Relaxed surfaces of Ta13Sb2C12 (P-3m1)

Miller indices refer to the conventional cell with roughly a = 3.2 Å, c = 38.0 Å. A slab's termination, or an adsorbate's site, needn't be the most stable one. Unless it was free, the lattice is the bulk crystal's, which may come from another functional.

A (0001) slab (12 C, 2 Sb and 13 Ta atoms), relaxed in r2SCAN:
27
Lattice="3.1644 0 0 -1.5822 2.7404 0 0 0 50.3038" pbc="T T F"
Sb 1.582 0.913 7.452
Ta 0 0 9.832
C 0 1.827 10.995
Ta 1.582 0.913 12.27
C 0 0 13.581
Ta 0 1.827 14.888
C 1.582 0.913 16.153
Ta 0 0 17.431
C 0 1.827 18.725
Ta 1.582 0.913 20.014
C 0 0 21.297
Ta 0 1.827 22.582
C 1.582 0.913 23.863
Ta 0 0 25.152
C 0 1.827 26.44
Ta 1.582 0.913 27.722
C 0 0 29.007
Ta 0 1.827 30.29
C 1.582 0.913 31.579
Ta 0 0 32.873
C 0 1.827 34.151
Ta 1.582 0.913 35.416
C 0 0 36.723
Ta 0 1.827 38.034
C 1.582 0.913 39.309
Ta 0 0 40.472
Sb 0 1.827 42.852
